Relaxed structures from a DFT study of perovskite BaSnO3; (111) film at -2% biaxial strain

They can include metastable forms, forms that only their symmetry keeps from distorting, and reference structures, such as a clean host or a free molecule. Many lattices were held, and may come from another functional. Learned potentials proposed many of the starting structures, and made any amorphous part.

A crystal, started in the perovskite structure (BaSnO3), relaxed in PBEsol while clamped as a (111) film:
{"group": "R-3m", "cell": {"a": 5.713, "c": 7.236}, "sites": [["Ba", "3a", 0, 0, 0], ["O", "9e", 0, 0.5, 0], ["Sn", "3b", 0, 0, 0.5]]}

A crystal, started in the perovskite structure (BaSnO3), relaxed in PBEsol while clamped as a (111) film:
{"group": "C2/c", "cell": {"a": 9.896, "b": 5.713, "c": 5.838, "beta": 124.21}, "sites": [["Ba", "4e", 0, 0.2487, 0.75], ["O", "4e", 0, 0.265, 0.25], ["O", "8f", 0.2419, 0.016, 0.2262], ["Sn", "4d", 0.25, 0.25, 0.5]]}

A crystal, started in the perovskite structure (BaSnO3), relaxed in r2SCAN+rVV10 while clamped as a (111) film:
{"group": "R-3m", "cell": {"a": 5.711, "c": 7.23}, "sites": [["Ba", "3a", 0, 0, 0], ["O", "9e", 0, 0.5, 0], ["Sn", "3b", 0, 0, 0.5]]}

A crystal, started in the perovskite structure (BaSnO3), relaxed in LDA while clamped as a (111) film:
{"group": "C2/c", "cell": {"a": 9.807, "b": 5.662, "c": 5.789, "beta": 124.22}, "sites": [["Ba", "4e", 0, 0.2488, 0.75], ["O", "4e", 0, 0.2629, 0.25], ["O", "8f", 0.2429, 0.0141, 0.2291], ["Sn", "4d", 0.25, 0.25, 0.5]]}
